Relaxed structures from a DFT study of interstitial H in amorphous In-Ga-Zn oxide (In:Ga:Zn = 4:1:1)

They can include metastable forms and reference structures, such as a clean host or a free molecule. Learned potentials proposed many of the starting structures, and made any amorphous part.

A periodic cell (Ga12HIn48O102Zn12, charge +1), relaxed in r2SCAN:
175
Lattice="13.2307 0 0 0 13.2307 0 0 0 13.2307" pbc="T T T"
Ga 2.553 10.019 0.094
O 0.764 9.69 0.234
In 8.079 0.28 0.257
O 10.952 4.644 0.256
O 6.352 12.382 0.317
In 7.28 8.756 0.365
Ga 10.943 2.866 0.471
O 3.492 2.071 0.608
In 9.407 6.019 0.591
Ga 12.737 8.305 0.824
In 4.553 5.826 0.898
In 12.893 11.349 0.924
In 7.158 3.7 1.143
O 11.509 9.737 1.083
O 8.714 10.107 1.085
H 3.131 7.894 1.192
O 1.042 12.958 1.199
In 1.968 3.377 1.417
O 11.137 7.099 1.369
O 11.378 12.816 1.357
O 3.692 12.907 1.513
Zn 5.121 11.603 1.61
O 3.355 10.333 1.704
O 0.246 4.962 1.872
O 8.342 7.476 1.894
O 3.525 7.452 1.978
O 6.149 9.91 2.035
Ga 4.611 1.15 2.123
In 12.775 1.078 2.065
O 6.249 2.112 2.207
O 8.698 4.606 2.237
O 3.162 4.868 2.225
O 11.016 2.383 2.251
In 10.034 8.78 2.269
O 0.448 7.671 2.378
O 8.376 13.049 2.423
O 5.954 5.207 2.496
Zn 2.248 11.798 2.561
Zn 1.705 6.143 2.702
In 7.712 11.024 2.83
O 0.921 2.374 2.952
In 4.531 9.027 2.98
O 0.407 10.839 3.039
In 12.047 6.228 3.127
In 10.353 12.485 3.135
O 3.737 2.238 3.329
O 5.608 12.927 3.285
In 7.519 6.359 3.425
O 9.676 10.49 3.613
In 10.059 3.568 3.677
In 4.802 3.961 3.731
In 7.173 1.1 3.915
O 11.396 8.211 3.857
O 12.136 0.141 3.96
In 0.102 9.032 3.983
O 10.483 5.48 4.281
O 5.851 7.883 4.287
O 1.968 12.665 4.253
O 3.842 10.292 4.427
In 2.383 1.364 4.547
Zn 0.147 3.577 4.532
O 0.414 5.585 4.524
O 8.593 2.486 4.648
O 8.582 7.866 4.838
O 6.934 10.86 4.869
In 0.166 11.938 4.93
O 9.595 13.006 5.03
O 5.992 2.738 5.055
O 1.581 8.062 5.131
In 5.056 11.962 5.095
O 3.95 5.162 5.167
O 7.5 5.324 5.211
O 11.599 2.953 5.284
Zn 4.683 6.83 5.273
In 10.36 9.263 5.396
O 12.294 10.193 5.602
O 1.313 2.593 5.692
In 11.197 0.899 5.761
Ga 7.588 3.578 5.815
In 7.107 8.976 5.794
O 6.686 0.152 5.923
O 3.844 0.34 5.958
Ga 1.005 6.523 6.044
In 9.317 6.186 6.051
In 2.914 9.441 6.095
In 8.294 12.098 6.32
O 1.51 10.914 6.61
O 10.626 7.626 6.702
O 8.865 10.084 6.682
In 5.338 1.654 6.784
O 3.81 7.689 6.767
O 12.573 12.831 6.751
O 9.358 4.258 6.95
O 4.414 10.913 6.94
Zn 3.665 4.806 7.008
O 1.667 5.107 7.131
In 11.219 3.428 7.423
In 2.769 12.39 7.367
O 10.242 1.529 7.523
Zn 12.884 10.804 7.497
O 3.846 2.959 7.552
O 6.932 3.391 7.566
In 1.669 2.837 7.683
O 0.357 7.236 7.669
O 6.372 8.704 7.807
O 8.149 6.29 8.073
O 12.861 2.419 8.234
O 1.955 0.831 8.348
In 11.716 7.743 8.373
O 8.928 12.256 8.358
O 12.084 5.171 8.465
Ga 8.187 4.473 8.562
In 4.678 7.343 8.609
O 11.511 9.867 8.635
Zn 9.541 10.372 8.56
In 13.002 0.425 8.71
Ga 0.734 5.57 8.724
O 5.384 1.087 8.813
O 4.323 5.342 8.792
In 5.103 10.543 8.848
Ga 9.753 0.586 9.016
Zn 5.39 3.471 9.021
Ga 7.58 7.768 8.956
O 0.357 11.752 9.204
O 3.461 11.956 9.341
Zn 6.913 0.154 9.518
O 1.479 3.843 9.576
O 8.852 8.872 9.605
O 9.661 4.045 9.775
O 4.08 8.96 9.773
In 3.488 0.957 9.875
O 11.29 0.37 10.027
O 8.365 1.275 10.002
O 6.348 11.636 10.034
O 6.98 4.149 10.121
Ga 11.152 5.079 10.1
O 1.689 6.393 10.088
O 10.954 6.944 10.197
O 6.301 7.196 10.2
Zn 2.045 11.066 10.278
O 0.895 9.546 10.417
In 12.343 10.629 10.548
O 4.151 2.985 10.574
In 3.059 4.82 10.604
Ga 9.836 8.197 11.048
O 1.707 1.073 11.218
O 12.36 4.321 11.214
In 0.542 2.778 11.288
In 8.467 2.957 11.294
In 1.385 7.895 11.418
O 10.787 9.659 11.524
In 6.484 5.576 11.644
In 4.819 8.135 11.636
O 4.432 0.402 11.708
O 4.213 6.039 11.79
In 5.332 11.713 11.874
O 2.991 11.375 12.143
O 12.502 11.934 12.145
In 11.173 0.287 12.183
O 5.873 9.752 12.323
In 5.013 2.328 12.372
O 8.8 7.572 12.398
O 9.427 12.379 12.436
O 8.17 4.695 12.646
O 13.131 7.188 12.635
O 9.729 1.896 12.718
O 7.083 2.019 12.732
O 1.545 4.083 12.658
O 2.998 8.352 12.674
In 2.547 0.194 12.975
O 12.482 1.935 13.046
Zn 10.051 10.662 12.993
O 5.508 4.214 13.145
In 12.93 5.203 13.088
O 6.034 7.095 13.229

A periodic cell (Ga12HIn48O102Zn12, charge +1), relaxed in HSE06:
175
Lattice="13.2307 0 0 0 13.2307 0 0 0 13.2307" pbc="T T T"
Ga 2.569 10.022 0.098
O 10.922 4.627 0.219
In 8.064 0.286 0.264
O 0.785 9.702 0.27
O 6.342 12.395 0.315
In 7.284 8.742 0.354
Ga 10.923 2.853 0.463
O 3.514 2.076 0.613
In 9.397 6.007 0.59
Ga 12.766 8.304 0.842
In 4.566 5.831 0.913
In 12.887 11.347 0.92
In 7.143 3.702 1.138
O 11.527 9.719 1.078
O 8.722 10.076 1.071
H 3.196 7.913 1.167
O 1.031 12.956 1.179
O 11.132 7.083 1.371
O 11.382 12.794 1.389
In 1.998 3.354 1.457
O 3.683 12.934 1.53
Zn 5.124 11.637 1.633
O 3.371 10.353 1.704
O 0.157 4.966 1.938
O 3.601 7.485 1.947
O 8.341 7.464 1.897
O 6.164 9.934 2.031
In 12.759 1.069 2.06
Ga 4.611 1.172 2.131
O 6.257 2.114 2.213
O 11.011 2.387 2.243
O 8.687 4.594 2.224
O 3.131 4.905 2.208
In 10.046 8.767 2.242
O 0.451 7.677 2.402
O 8.365 13.026 2.431
O 5.95 5.198 2.508
Zn 2.232 11.81 2.558
Zn 1.647 6.11 2.721
In 7.74 10.996 2.822
O 0.914 2.353 2.939
In 4.558 9.051 2.971
In 12.023 6.232 3.144
O 0.406 10.834 3.053
In 10.349 12.476 3.145
O 3.725 2.274 3.324
O 5.585 12.956 3.306
In 7.522 6.353 3.425
O 9.684 10.475 3.595
In 10.046 3.557 3.664
In 4.82 3.965 3.755
O 11.392 8.214 3.847
In 7.166 1.095 3.914
O 12.125 0.136 3.965
In 0.093 9.034 3.989
O 10.477 5.452 4.283
O 5.863 7.892 4.273
O 1.939 12.688 4.25
O 3.873 10.288 4.439
In 2.381 1.37 4.533
Zn 0.147 3.584 4.544
O 8.584 2.479 4.633
O 0.394 5.605 4.557
O 8.584 7.848 4.845
O 6.943 10.857 4.859
In 0.154 11.938 4.923
O 9.604 12.997 5.035
O 5.992 2.729 5.066
In 5.072 11.959 5.103
O 3.987 5.182 5.16
O 7.525 5.303 5.195
O 1.543 8.092 5.179
O 11.603 2.934 5.281
Zn 4.675 6.869 5.274
In 10.361 9.247 5.386
O 12.284 10.197 5.593
O 1.378 2.642 5.679
In 11.199 0.889 5.761
Ga 7.598 3.566 5.818
In 7.123 8.974 5.775
O 6.687 0.141 5.923
O 3.839 0.333 5.949
In 9.321 6.168 6.048
Ga 0.979 6.539 6.072
In 2.908 9.466 6.087
In 8.3 12.095 6.309
O 1.518 10.933 6.615
O 10.621 7.615 6.692
O 8.879 10.09 6.657
O 12.576 12.829 6.747
In 5.321 1.641 6.77
O 3.813 7.733 6.759
O 9.379 4.249 6.955
Zn 3.649 4.8 6.983
O 4.413 10.933 6.95
O 1.665 5.126 7.149
In 11.234 3.416 7.405
In 2.767 12.406 7.364
O 10.263 1.523 7.522
O 3.85 2.964 7.546
Zn 12.879 10.81 7.493
O 6.959 3.381 7.566
In 1.674 2.831 7.684
O 0.309 7.214 7.697
O 6.403 8.662 7.767
O 8.175 6.269 8.07
O 12.879 2.398 8.184
O 8.929 12.257 8.339
O 1.959 0.834 8.359
In 11.679 7.742 8.374
O 12.083 5.122 8.48
Zn 9.541 10.364 8.545
Ga 8.208 4.462 8.568
In 4.722 7.372 8.57
O 11.517 9.858 8.636
In 12.988 0.424 8.701
O 4.358 5.376 8.738
Ga 0.716 5.557 8.736
O 5.367 1.092 8.797
Ga 7.596 7.747 8.938
In 5.061 10.58 8.861
Ga 9.743 0.588 9.007
Zn 5.419 3.44 9.001
O 0.328 11.759 9.226
O 3.432 11.966 9.336
Zn 6.896 0.17 9.521
O 1.499 3.837 9.585
O 8.866 8.848 9.586
O 9.654 4.048 9.808
O 4.12 8.958 9.754
In 3.482 0.964 9.886
O 11.281 0.389 10.017
O 8.36 1.278 9.998
O 6.312 11.653 10.037
O 6.982 4.145 10.123
Ga 11.162 5.058 10.115
O 1.685 6.386 10.088
O 10.955 6.93 10.19
O 6.317 7.192 10.185
Zn 2.02 11.092 10.302
In 3.126 4.859 10.482
O 0.897 9.551 10.47
O 4.162 2.996 10.563
In 12.338 10.605 10.554
Ga 9.833 8.181 11.043
O 1.726 1.1 11.249
O 12.393 4.338 11.227
In 0.573 2.804 11.333
In 8.452 2.957 11.301
In 1.394 7.876 11.422
O 10.769 9.651 11.505
In 6.471 5.571 11.635
In 4.835 8.132 11.618
O 4.439 0.412 11.703
O 4.23 6.038 11.743
In 5.335 11.712 11.888
In 11.153 0.291 12.161
O 3.004 11.389 12.157
O 12.432 11.904 12.152
O 5.88 9.746 12.317
In 5.003 2.344 12.364
O 8.809 7.564 12.402
O 9.418 12.396 12.462
O 8.141 4.696 12.649
O 3.013 8.37 12.643
O 9.697 1.894 12.721
O 7.063 2.022 12.736
O 13.181 7.17 12.677
O 1.469 4.045 12.774
In 2.564 0.2 12.988
O 12.438 1.902 13.03
Zn 10.055 10.666 12.978
In 12.903 5.197 13.141
O 5.492 4.223 13.154
O 6.032 7.091 13.212

A periodic cell (Ga12HIn48O102Zn12, charge -1), relaxed in r2SCAN:
175
Lattice="13.2307 0 0 0 13.2307 0 0 0 13.2307" pbc="T T T"
Ga 2.565 9.946 0.07
O 11.03 4.667 0.215
O 0.757 9.694 0.22
In 8.064 0.267 0.263
O 6.348 12.349 0.329
In 7.266 8.745 0.392
Ga 10.953 2.896 0.48
O 3.508 2.082 0.627
In 9.433 5.989 0.615
Ga 12.72 8.332 0.834
In 4.646 5.917 0.859
In 12.919 11.365 0.922
In 7.204 3.695 1.116
O 11.488 9.769 1.084
O 8.692 10.1 1.086
O 1.054 12.982 1.197
O 11.134 7.104 1.396
O 11.405 12.834 1.357
In 2.063 3.496 1.501
H 4.349 7.605 1.542
O 3.717 12.906 1.532
Zn 5.098 11.545 1.615
O 3.334 10.326 1.665
O 0.386 5.089 1.932
O 8.325 7.435 1.931
In 12.829 1.103 2.085
Ga 4.645 1.152 2.132
O 8.873 4.411 2.08
O 6.113 9.877 2.086
O 6.287 2.114 2.196
O 11.124 2.419 2.248
O 3.265 5.031 2.214
In 10.011 8.765 2.268
O 0.388 7.764 2.409
O 8.395 13.041 2.413
O 6.081 5.205 2.462
Zn 2.287 11.77 2.599
In 7.675 11.022 2.83
Zn 1.841 6.361 2.891
In 4.383 8.919 2.927
O 0.954 2.444 2.972
O 0.404 10.885 3.047
In 10.367 12.455 3.125
In 12.115 6.271 3.15
O 3.774 2.309 3.297
O 5.642 12.957 3.283
In 7.349 6.556 3.535
O 9.635 10.489 3.6
In 10.09 3.577 3.654
In 4.933 3.978 3.712
O 2.979 7.653 3.799
O 12.104 0.182 3.948
In 7.222 1.092 3.913
O 11.33 8.236 3.878
In 0.01 9.102 4.008
O 1.921 12.787 4.184
O 10.563 5.469 4.272
O 3.826 10.423 4.327
O 5.83 7.877 4.378
In 2.42 1.449 4.537
Zn 0.165 3.653 4.591
O 8.69 2.427 4.662
O 0.389 5.654 4.657
O 8.568 7.89 4.89
O 6.938 10.876 4.884
In 0.166 12.02 4.926
O 6.078 2.697 5.031
O 9.583 12.967 5.028
O 7.671 5.247 5.099
Zn 4.241 6.896 5.051
In 5.059 11.981 5.08
O 11.625 2.961 5.31
O 4.204 5.053 5.263
In 10.305 9.288 5.415
O 1.061 8.317 5.592
O 12.151 10.358 5.568
In 11.142 0.92 5.744
O 1.367 2.666 5.712
Ga 7.665 3.548 5.803
In 7.024 8.972 5.796
O 6.693 0.151 5.94
O 3.85 0.38 5.936
In 2.83 9.446 5.892
In 9.382 6.172 6.005
Ga 0.88 6.594 6.214
In 8.275 12.075 6.322
O 1.484 11.007 6.514
O 10.672 7.624 6.689
O 3.655 7.73 6.747
O 8.815 10.069 6.724
O 12.556 12.906 6.743
In 5.367 1.669 6.781
O 4.392 10.914 6.901
O 9.383 4.247 6.952
Zn 3.653 4.817 7.026
O 1.654 5.138 7.207
In 2.78 12.397 7.338
In 11.238 3.411 7.442
Zn 12.855 10.834 7.437
O 10.23 1.528 7.542
O 6.959 3.377 7.538
O 3.878 2.959 7.595
In 1.691 2.844 7.711
O 6.342 8.702 7.804
O 0.298 7.18 7.921
O 8.177 6.284 8.044
O 1.976 0.833 8.346
O 12.883 2.417 8.26
In 11.654 7.786 8.425
O 8.888 12.26 8.376
Ga 8.209 4.468 8.541
O 12.059 5.095 8.5
In 4.629 7.372 8.52
O 11.477 9.913 8.618
Zn 9.502 10.377 8.586
In 13.012 0.43 8.704
O 5.395 1.033 8.795
O 4.312 5.368 8.807
Ga 0.699 5.506 8.834
In 5.075 10.547 8.811
Ga 7.568 7.752 8.922
Ga 9.756 0.571 9.027
Zn 5.385 3.503 9.002
O 0.358 11.751 9.159
O 3.446 11.952 9.326
Zn 6.927 0.112 9.504
O 1.51 3.799 9.62
O 8.848 8.841 9.603
O 4.079 8.965 9.744
O 9.667 4.026 9.788
In 3.509 0.949 9.875
O 11.291 0.327 10.032
O 8.368 1.248 10.02
O 6.329 11.603 10.033
O 6.991 4.125 10.078
Ga 11.153 5.06 10.142
O 6.288 7.174 10.135
O 1.669 6.323 10.193
O 10.925 6.927 10.22
Zn 2.049 11.051 10.281
O 0.855 9.565 10.395
In 12.325 10.68 10.521
O 4.183 2.977 10.577
In 3.086 4.814 10.632
Ga 9.835 8.201 11.07
O 1.736 1.069 11.232
O 12.445 4.379 11.212
In 0.564 2.772 11.348
In 8.478 2.939 11.29
In 1.338 7.91 11.394
O 10.765 9.7 11.485
In 6.513 5.551 11.584
In 4.843 8.117 11.582
O 4.449 0.398 11.716
O 4.269 6.021 11.783
In 5.314 11.691 11.878
O 2.987 11.364 12.146
O 12.519 11.95 12.139
In 11.179 0.293 12.212
O 5.852 9.738 12.344
In 5.016 2.336 12.39
O 8.882 7.609 12.475
O 2.998 8.35 12.538
O 9.432 12.378 12.453
O 8.213 4.694 12.585
O 13.09 7.218 12.636
O 9.74 1.904 12.74
O 7.088 1.999 12.713
O 1.581 4.078 12.708
In 2.57 0.191 12.994
O 12.482 1.944 13.013
Zn 10.051 10.652 13.006
O 5.541 4.22 13.149
In 13.01 5.234 13.135
O 6.182 7.061 13.075

A periodic cell (Ga12HIn48O102Zn12, charge -1), relaxed in HSE06:
175
Lattice="13.2307 0 0 0 13.2307 0 0 0 13.2307" pbc="T T T"
Ga 2.574 9.955 0.076
O 11.024 4.655 0.207
In 8.042 0.269 0.276
O 0.773 9.713 0.258
O 6.333 12.355 0.33
In 7.269 8.73 0.383
Ga 10.945 2.885 0.472
O 3.52 2.092 0.635
In 9.432 5.974 0.616
Ga 12.74 8.337 0.845
In 4.661 5.915 0.86
In 12.904 11.366 0.925
In 7.193 3.691 1.109
O 11.494 9.755 1.078
O 8.695 10.067 1.082
O 1.038 12.981 1.184
O 11.136 7.089 1.397
O 11.404 12.818 1.395
In 2.059 3.492 1.528
H 4.365 7.608 1.519
O 3.702 12.928 1.544
Zn 5.098 11.574 1.646
O 3.343 10.341 1.672
O 8.33 7.417 1.937
O 8.876 4.374 2.048
O 0.367 5.109 1.97
In 12.813 1.089 2.097
Ga 4.632 1.173 2.136
O 6.118 9.888 2.088
O 6.285 2.11 2.193
O 11.131 2.422 2.241
O 3.264 5.032 2.187
In 10.022 8.749 2.251
O 0.377 7.774 2.426
O 8.376 13.016 2.426
O 6.082 5.196 2.471
Zn 2.26 11.788 2.589
In 7.695 10.989 2.83
Zn 1.844 6.379 2.853
In 4.39 8.934 2.925
O 0.949 2.424 2.962
O 0.397 10.878 3.067
In 10.355 12.451 3.141
In 12.111 6.272 3.16
O 3.768 2.325 3.311
O 5.613 12.978 3.302
In 7.341 6.56 3.539
In 10.075 3.563 3.636
O 9.643 10.479 3.587
In 4.932 3.984 3.72
O 3 7.649 3.757
In 7.199 1.092 3.908
O 11.328 8.237 3.873
O 12.099 0.169 3.963
In 0.005 9.098 4.021
O 1.897 12.795 4.191
O 10.562 5.442 4.256
O 5.848 7.888 4.365
O 3.851 10.41 4.356
In 2.408 1.448 4.525
O 8.669 2.427 4.638
Zn 0.158 3.656 4.62
O 0.341 5.658 4.696
O 8.568 7.878 4.897
O 6.946 10.874 4.882
In 0.158 12.007 4.93
O 6.07 2.695 5.035
Zn 4.239 6.925 5.041
O 9.596 12.963 5.04
O 7.694 5.235 5.078
In 5.069 11.978 5.088
O 11.624 2.936 5.313
O 4.255 5.081 5.26
In 10.306 9.275 5.406
O 1.09 8.315 5.58
O 12.154 10.342 5.574
O 1.417 2.697 5.707
In 11.153 0.905 5.754
Ga 7.663 3.544 5.795
In 7.039 8.973 5.784
O 6.69 0.144 5.936
O 3.842 0.373 5.932
In 2.831 9.469 5.908
In 9.392 6.155 5.989
Ga 0.861 6.602 6.222
In 8.278 12.078 6.314
O 1.494 11.018 6.532
O 10.659 7.615 6.683
O 3.685 7.774 6.736
O 8.832 10.08 6.701
O 12.56 12.892 6.75
In 5.347 1.66 6.762
O 4.399 10.944 6.922
O 9.404 4.245 6.95
Zn 3.647 4.811 6.999
O 1.659 5.157 7.213
In 2.782 12.412 7.343
In 11.248 3.4 7.428
Zn 12.851 10.839 7.448
O 10.249 1.523 7.542
O 6.983 3.371 7.533
O 3.878 2.964 7.581
In 1.696 2.836 7.714
O 6.374 8.677 7.777
O 0.256 7.168 7.918
O 8.193 6.268 8.039
O 12.898 2.398 8.217
O 1.98 0.835 8.361
In 11.623 7.783 8.42
O 8.89 12.262 8.359
Ga 8.226 4.461 8.539
O 12.067 5.057 8.51
In 4.674 7.391 8.485
O 11.483 9.899 8.626
Zn 9.502 10.37 8.572
In 12.998 0.429 8.704
O 5.38 1.066 8.786
O 4.345 5.394 8.759
Ga 0.69 5.5 8.831
In 5.044 10.575 8.829
Ga 7.583 7.733 8.909
Ga 9.743 0.574 9.02
Zn 5.416 3.454 8.987
O 0.328 11.76 9.194
O 3.423 11.962 9.329
Zn 6.904 0.138 9.511
O 1.524 3.801 9.622
O 8.859 8.821 9.589
O 4.12 8.955 9.726
O 9.664 4.03 9.807
In 3.501 0.956 9.891
O 11.278 0.353 10.026
O 8.362 1.255 10.015
O 6.291 11.631 10.038
O 6.996 4.122 10.078
Ga 11.162 5.047 10.147
O 6.306 7.169 10.129
O 1.673 6.325 10.177
O 10.926 6.918 10.209
Zn 2.023 11.083 10.308
O 0.858 9.57 10.444
In 3.145 4.85 10.518
In 12.319 10.651 10.536
O 4.187 2.988 10.572
Ga 9.831 8.186 11.066
O 12.461 4.394 11.222
O 1.749 1.095 11.261
In 8.467 2.94 11.295
In 0.581 2.796 11.38
In 1.356 7.894 11.391
O 10.742 9.694 11.473
In 6.512 5.549 11.575
In 4.859 8.115 11.571
O 4.452 0.409 11.716
O 4.274 6.02 11.754
In 5.312 11.691 11.894
In 11.156 0.301 12.19
O 2.994 11.382 12.163
O 12.446 11.923 12.153
O 5.865 9.734 12.332
In 5.005 2.351 12.388
O 8.891 7.592 12.477
O 3.011 8.381 12.507
O 9.421 12.396 12.488
O 8.197 4.693 12.582
O 9.719 1.91 12.738
O 7.072 1.997 12.715
O 13.142 7.213 12.667
O 1.511 4.047 12.794
In 2.578 0.205 13.008
O 12.447 1.919 12.986
Zn 10.051 10.657 13
O 5.542 4.227 13.147
O 6.18 7.06 13.06
In 12.993 5.238 13.171

A periodic cell (Ga12HIn48O102Zn12, charge +1), relaxed in r2SCAN:
175
Lattice="13.2307 0 0 0 13.2307 0 0 0 13.2307" pbc="T T T"
O 5.968 7.113 0.07
O 0.709 9.733 0.15
Ga 2.534 9.944 0.092
In 8.04 0.294 0.3
O 11.019 4.687 0.384
In 7.247 8.747 0.412
O 6.331 12.358 0.369
Ga 10.955 2.896 0.491
O 3.519 1.983 0.645
In 9.418 6.024 0.626
Ga 12.617 8.395 0.682
In 12.892 11.394 0.924
In 4.494 5.915 1.043
O 11.449 9.819 1.085
O 8.663 10.119 1.121
In 7.133 3.731 1.186
O 1.046 12.987 1.225
In 2.004 3.289 1.407
O 11.186 7.163 1.376
O 11.369 12.839 1.377
Zn 5.071 11.475 1.597
O 3.703 12.827 1.554
O 3.27 10.261 1.723
O 0.375 5.147 1.941
O 8.365 7.47 1.926
H 1.44 7.952 2.025
In 12.764 1.092 2.093
O 6.086 9.834 2.088
Ga 4.675 1.043 2.163
O 6.278 2.093 2.252
O 11.04 2.413 2.273
O 3.286 4.624 2.266
O 8.716 4.607 2.261
O 0.491 7.935 2.263
In 10.024 8.797 2.296
O 3.359 7.231 2.377
O 8.386 13.043 2.44
O 5.984 5.205 2.55
Zn 2.231 11.781 2.587
In 7.643 11.034 2.847
O 0.919 2.4 2.972
In 4.412 8.902 2.967
Zn 1.988 5.886 3.078
In 12.119 6.225 3.113
O 0.361 10.891 3.056
In 10.347 12.457 3.148
O 5.684 12.859 3.294
O 3.82 2.097 3.404
In 7.507 6.382 3.468
O 9.656 10.473 3.638
In 10.064 3.593 3.688
In 4.845 3.873 3.726
O 11.462 8.196 3.851
O 12.103 0.165 3.983
In 7.223 1.082 3.959
In 0.082 9.118 4.057
O 10.579 5.483 4.294
O 5.884 7.849 4.331
O 1.956 12.655 4.28
O 3.855 10.259 4.423
O 0.528 5.605 4.541
In 2.391 1.347 4.588
Zn 0.146 3.564 4.572
O 8.647 2.472 4.695
O 8.624 7.863 4.857
O 6.941 10.838 4.904
In 0.142 11.992 4.967
O 9.562 12.993 5.039
O 6.043 2.732 5.101
O 3.885 5.116 5.103
In 5.056 11.927 5.099
O 7.581 5.303 5.229
Zn 4.624 6.793 5.196
O 1.539 8.102 5.155
O 11.613 2.966 5.32
In 10.353 9.25 5.41
O 12.252 10.241 5.629
O 1.324 2.589 5.72
In 11.142 0.917 5.773
In 7.104 8.941 5.805
O 6.686 0.133 5.944
Ga 7.638 3.569 5.863
O 3.848 0.304 5.982
In 9.369 6.18 6.066
Ga 1.029 6.56 6.101
In 2.925 9.445 6.105
In 8.283 12.065 6.34
O 1.496 10.91 6.626
O 3.781 7.648 6.732
O 10.685 7.619 6.702
O 8.864 10.058 6.716
In 5.336 1.628 6.79
O 12.543 12.861 6.775
O 9.39 4.269 6.989
Zn 3.669 4.79 6.966
O 4.407 10.896 6.957
O 1.667 5.108 7.155
In 2.762 12.376 7.396
O 3.853 2.953 7.541
In 11.236 3.43 7.463
Zn 12.877 10.82 7.529
O 10.235 1.545 7.552
O 6.971 3.401 7.609
In 1.683 2.83 7.713
O 0.357 7.243 7.71
O 6.375 8.685 7.82
O 8.19 6.308 8.101
O 12.874 2.434 8.28
O 1.96 0.827 8.372
In 11.714 7.761 8.412
O 8.92 12.261 8.375
O 12.088 5.174 8.512
Ga 8.207 4.498 8.605
In 4.697 7.34 8.576
Zn 9.533 10.379 8.587
In 12.99 0.438 8.734
O 4.36 5.334 8.736
Ga 0.729 5.556 8.745
O 11.5 9.883 8.665
O 5.387 1.092 8.825
In 5.103 10.542 8.866
Ga 9.737 0.594 9.037
Zn 5.431 3.446 9.024
Ga 7.585 7.769 8.991
O 0.349 11.771 9.225
O 3.461 11.95 9.366
Zn 6.909 0.156 9.542
O 1.494 3.834 9.607
O 8.844 8.89 9.646
O 4.078 8.946 9.743
O 9.67 4.059 9.823
In 3.493 0.953 9.904
O 11.274 0.383 10.047
O 8.355 1.282 10.034
O 6.35 11.634 10.05
O 1.71 6.381 10.075
O 6.984 4.165 10.16
Ga 11.162 5.093 10.151
O 10.94 6.957 10.223
O 6.309 7.197 10.225
Zn 2.04 11.057 10.303
O 0.866 9.545 10.369
In 3.118 4.834 10.534
O 4.177 2.984 10.58
In 12.332 10.648 10.576
Ga 9.824 8.209 11.085
O 1.727 1.084 11.255
In 0.546 2.785 11.324
In 8.45 2.972 11.325
O 12.367 4.346 11.278
In 1.371 7.895 11.368
In 4.805 8.133 11.625
O 10.794 9.657 11.579
O 4.453 0.403 11.727
In 6.434 5.571 11.701
O 4.243 6.037 11.739
In 5.337 11.711 11.893
In 11.145 0.317 12.203
O 2.987 11.347 12.169
O 12.486 11.975 12.15
O 5.857 9.746 12.343
In 4.997 2.358 12.409
O 8.799 7.585 12.447
O 9.395 12.411 12.464
O 13.089 7.211 12.58
O 2.972 8.329 12.599
O 9.729 1.941 12.743
O 1.528 4.055 12.728
O 8.155 4.714 12.69
O 7.065 2.038 12.767
In 2.569 0.154 12.996
Zn 10.002 10.691 13.018
O 12.478 1.945 13.065
O 5.452 4.252 13.225
In 12.99 5.241 13.151
